Relaxed surfaces of GaTi4N3 (P63/mmc)

Miller indices refer to the conventional cell with roughly a = 3.0 Å, c = 23.2 Å. A slab's termination, or an adsorbate's site, needn't be the most stable one. Unless it was free, the lattice is the bulk crystal's, which may come from another functional.

A (10-10) slab (8 Ga, 24 N and 32 Ti atoms), relaxed in r2SCAN with the first 40 atoms held:
64
Lattice="2.9882 0 0 0 23.0887 0 0 0 29.3645" pbc="T T F"
Ti 1.494 1.259 11.663
Ti 1.494 10.285 11.663
N 1.494 14.007 11.663
N 1.494 20.626 11.663
N 0 2.462 12.526
N 0 9.082 12.526
Ti 0 12.803 12.526
Ga 0 17.317 12.526
Ti 0 21.83 12.526
N 1.494 0 13.388
Ti 1.494 3.602 13.388
Ti 1.494 7.942 13.388
N 1.494 11.544 13.388
Ti 1.494 15.146 13.388
Ti 1.494 19.487 13.388
Ti 0 1.259 14.251
Ga 0 5.772 14.251
Ti 0 10.285 14.251
N 0 14.007 14.251
N 0 20.626 14.251
N 1.494 2.462 15.114
N 1.494 9.082 15.114
Ti 1.494 12.803 15.114
Ga 1.494 17.317 15.114
Ti 1.494 21.83 15.114
N 0 0 15.976
Ti 0 3.602 15.976
Ti 0 7.942 15.976
N 0 11.544 15.976
Ti 0 15.146 15.976
Ti 0 19.487 15.976
Ti 1.494 1.259 16.839
Ga 1.494 5.772 16.839
Ti 1.494 10.285 16.839
N 1.494 14.007 16.839
N 1.494 20.626 16.839
N 0 2.462 17.701
N 0 9.082 17.701
Ti 0 12.803 17.701
Ti 0 21.83 17.701
Ga 0 17.317 7.568
Ti 1.494 15.091 8.372
Ti 1.494 19.542 8.372
N 0 13.904 9.024
N 0 20.729 9.024
Ti 1.494 12.79 10.043
Ga 1.494 17.317 9.972
Ti 1.494 21.843 10.043
N 0 0.083 10.751
N 0 11.461 10.751
Ti 0 15.152 10.793
Ti 0 19.481 10.793
Ti 1.494 3.607 18.572
Ti 1.494 7.937 18.572
N 1.494 11.627 18.614
N 1.494 23.006 18.614
Ti 0 1.246 19.322
Ti 0 10.298 19.322
Ga 0 5.772 19.393
N 1.494 2.359 20.341
N 1.494 9.185 20.341
Ti 0 3.547 20.992
Ti 0 7.998 20.992
Ga 1.494 5.772 21.797

A (10-11) slab (8 Ga, 24 N and 32 Ti atoms), relaxed in r2SCAN with the first 38 atoms held:
64
Lattice="2.9882 0 0 1.4941 23.2332 0 0 0 29.4602" pbc="T T F"
N 2.988 8.257 11.576
Ti 2.988 11.955 11.991
N 1.494 19.825 12.005
Ti 1.494 7.028 12.307
Ti 2.988 0.29 12.419
Ga 2.988 16.44 12.494
N 1.494 10.608 12.708
Ga 2.988 4.775 12.922
Ti 2.988 20.925 12.996
Ti 1.494 14.187 13.109
N 1.494 1.39 13.411
Ti 2.988 9.261 13.425
Ti 1.494 18.501 13.592
N 2.988 12.959 13.839
N 1.494 22.08 13.994
N 1.494 7.969 14.148
Ti 2.988 2.426 14.395
Ti 1.494 11.667 14.563
N 2.988 19.537 14.577
Ti 2.988 6.74 14.878
Ti 1.494 0.002 14.991
Ga 1.494 16.152 15.065
N 2.988 10.319 15.28
Ga 1.494 4.487 15.494
Ti 1.494 20.637 15.568
Ti 2.988 13.899 15.681
N 2.988 1.102 15.982
Ti 1.494 8.972 15.997
Ti 2.988 18.213 16.164
N 1.494 12.67 16.411
N 2.988 21.792 16.565
N 2.988 7.68 16.72
Ti 1.494 2.138 16.967
Ti 2.988 11.378 17.134
N 1.494 19.249 17.148
Ti 1.494 6.452 17.45
Ti 1.494 22.947 17.563
N 1.494 10.031 17.851
Ga 2.988 16.994 7.565
Ti 1.494 14.696 8.121
N 2.988 13.442 8.634
Ti 1.494 19.115 8.612
N 2.988 20.223 9.393
Ti 1.494 12.23 9.524
Ga 1.494 16.726 9.96
N 2.988 10.851 10.128
Ti 2.988 14.482 10.538
Ti 1.494 21.217 10.529
Ti 1.494 9.637 10.979
Ti 2.988 18.788 11.013
N 1.494 13.237 11.274
N 2.988 22.455 11.388
Ti 2.988 20.461 18.033
Ga 2.988 4.184 18.092
N 1.494 0.806 18.546
Ti 2.988 8.673 18.465
N 1.494 21.447 19.125
N 1.494 7.471 19.36
Ti 2.988 1.86 19.574
Ti 2.988 6.23 19.894
Ti 2.988 22.649 20.006
Ga 1.494 4.026 20.633
N 2.988 0.382 21.166
Ti 1.494 1.456 21.877

A (10-12) slab (10 Ga, 30 N and 40 Ti atoms), relaxed in r2SCAN:
80
Lattice="2.9882 0 0 0 23.6617 0 0 0 31.4269" pbc="T T F"
Ti 0 18.98 7.605
N 1.494 19.96 8.429
Ga 0 16.349 8.576
Ti 1.494 14.124 9.103
N 0 12.838 9.502
Ti 0 20.793 9.691
Ti 1.494 18.347 9.878
Ti 1.494 11.547 10.256
N 0 10.139 10.681
N 1.494 21.881 10.66
N 0 19.281 11.018
Ga 1.494 15.94 11.124
Ti 1.494 8.835 11.362
Ti 0 13.664 11.503
N 0 7.394 11.717
Ti 0 22.767 11.811
N 1.494 12.353 12.104
Ti 1.494 20.257 12.122
Ti 1.494 6.171 12.358
Ti 0 17.828 12.469
N 1.494 0.241 12.744
Ga 0 3.8 12.702
Ti 0 11.014 12.691
N 1.494 9.589 13.2
N 0 21.332 13.186
N 1.494 18.723 13.566
Ti 0 1.191 13.741
Ga 0 15.368 13.693
Ti 0 8.158 13.767
Ti 1.494 13.095 14.03
N 1.494 6.804 14.302
Ti 1.494 22.404 14.305
N 0 11.802 14.628
Ti 0 19.766 14.627
Ti 0 5.513 14.884
Ga 1.494 3.182 15.092
Ti 1.494 17.273 15.054
Ti 1.494 10.404 15.169
N 0 23.453 15.318
N 0 9.001 15.713
N 1.494 20.831 15.713
N 0 18.21 16.109
Ti 1.494 7.597 16.257
Ga 1.494 14.819 16.335
Ti 1.494 0.728 16.373
Ti 0 12.488 16.543
N 0 6.199 16.799
Ti 0 21.896 16.8
N 1.494 11.197 17.125
Ti 1.494 19.259 17.122
Ti 1.494 4.907 17.396
Ga 0 2.633 17.734
Ti 0 9.843 17.66
Ti 0 16.81 17.686
N 1.494 22.94 17.861
N 1.494 8.412 18.226
N 0 20.331 18.241
Ti 0 6.987 18.736
Ga 0 14.201 18.725
N 1.494 17.76 18.683
Ti 0 0.173 18.958
Ti 1.494 11.83 19.069
N 1.494 5.648 19.323
Ti 1.494 21.406 19.305
Ti 0 18.896 19.616
N 0 10.607 19.71
Ti 0 4.337 19.924
Ti 1.494 9.166 20.065
Ga 1.494 2.061 20.303
N 0 22.382 20.408
N 0 7.862 20.746
N 1.494 19.782 20.767
Ti 1.494 6.454 21.17
Ti 1.494 23.315 21.549
Ti 0 20.87 21.736
N 0 5.163 21.925
Ti 1.494 3.877 22.324
Ga 0 1.652 22.85
N 1.494 21.703 22.998
Ti 0 22.682 23.822

A (20-21) slab (16 Ga, 48 N and 64 Ti atoms), relaxed in r2SCAN with the first 76 atoms held:
128
Lattice="2.9882 0 0 1.4941 46.2498 0 0 0 29.5569" pbc="T T F"
Ti 2.988 33.129 11.572
Ti 1.494 21.554 11.787
N 2.988 36.844 11.78
N 1.494 25.27 11.996
N 2.988 11.237 12.073
N 2.988 43.453 12.151
Ti 2.988 14.833 12.275
Ti 1.494 0.919 12.359
N 1.494 31.879 12.366
Ti 2.988 19.167 12.518
Ga 1.494 5.425 12.611
Ti 1.494 35.594 12.574
N 2.988 22.763 12.719
Ga 1.494 40.101 12.827
Ti 1.494 9.931 12.864
Ti 2.988 26.359 12.921
N 1.494 13.647 13.072
Ti 1.494 44.607 13.079
Ti 2.988 30.693 13.164
N 2.988 2.072 13.288
N 1.494 20.256 13.443
N 2.988 34.289 13.365
Ti 2.988 37.885 13.567
N 2.988 8.682 13.658
Ti 1.494 23.972 13.651
Ti 2.988 42.219 13.81
Ti 2.988 12.397 13.866
Ga 1.494 28.478 13.903
N 2.988 45.815 14.011
Ga 2.988 16.903 14.119
Ti 1.494 3.162 14.213
Ti 1.494 32.984 14.156
Ti 2.988 21.409 14.371
N 1.494 36.699 14.364
Ti 1.494 7.496 14.455
N 2.988 25.125 14.579
N 1.494 11.092 14.657
N 1.494 43.309 14.735
Ti 2.988 0.774 14.943
Ti 1.494 14.688 14.859
N 2.988 31.734 14.95
Ti 1.494 19.022 15.101
Ga 2.988 5.28 15.195
Ti 2.988 35.45 15.158
N 1.494 22.618 15.303
Ti 2.988 9.787 15.448
Ga 2.988 39.956 15.411
Ti 1.494 26.214 15.504
N 2.988 13.502 15.656
Ti 1.494 30.548 15.747
Ti 2.988 44.462 15.663
N 1.494 1.928 15.871
N 1.494 34.144 15.949
N 2.988 20.111 16.026
N 1.494 8.537 16.242
Ti 2.988 23.827 16.235
Ti 1.494 37.741 16.15
Ti 1.494 12.252 16.45
Ti 1.494 42.074 16.393
Ga 2.988 28.333 16.487
N 1.494 45.671 16.595
Ga 1.494 16.758 16.703
Ti 2.988 32.839 16.74
Ti 2.988 3.017 16.796
N 2.988 36.555 16.948
Ti 2.988 7.351 17.039
Ti 1.494 21.265 16.955
N 2.988 10.947 17.241
N 1.494 24.98 17.163
N 2.988 43.164 17.318
Ti 2.988 14.543 17.442
Ti 1.494 0.63 17.527
N 1.494 31.589 17.534
Ti 1.494 35.305 17.742
Ga 1.494 5.136 17.779
N 2.988 22.473 17.887
Ti 2.988 19.583 7.58
Ga 1.494 40.378 7.875
N 1.494 20.696 8.229
Ti 2.988 38.11 8.553
Ti 2.988 42.556 8.802
Ga 2.988 17.08 8.962
N 1.494 36.888 9.138
Ti 2.988 21.724 9.334
N 1.494 43.706 9.52
Ti 1.494 14.918 9.823
Ti 1.494 19.305 9.898
Ti 2.988 35.718 10.095
N 1.494 22.969 10.151
Ga 2.988 40.244 10.276
N 2.988 13.709 10.425
Ti 2.988 44.76 10.6
N 1.494 34.355 10.733
N 2.988 20.411 10.868
Ti 1.494 38.034 10.974
Ti 2.988 24.024 11.179
Ti 1.494 42.362 11.217
Ti 1.494 12.557 11.384
N 1.494 46.044 11.389
Ga 1.494 17.062 11.508
Ga 2.988 28.618 11.454
Ti 1.494 9.635 18.003
Ti 2.988 26.086 18.1
Ti 1.494 44.427 18.14
N 1.494 13.399 18.296
Ti 2.988 30.404 18.346
N 2.988 1.779 18.446
N 2.988 34.085 18.58
Ti 1.494 23.704 18.713
N 2.988 8.4 18.81
Ti 2.988 12.024 18.917
Ti 1.494 32.726 19.215
N 2.988 45.476 19.174
Ga 1.494 28.19 19.259
Ti 1.494 2.877 19.391
Ti 1.494 7.2 19.626
N 1.494 10.85 19.814
N 2.988 24.753 19.808
Ti 2.988 0.481 19.995
N 2.988 31.554 20.184
Ga 2.988 4.982 20.547
Ti 2.988 9.517 20.488
Ti 1.494 25.858 20.497
Ti 1.494 30.38 20.746
N 1.494 1.527 21.091
N 1.494 8.358 21.463
Ti 2.988 2.635 21.775
Ti 2.988 7.181 22.022
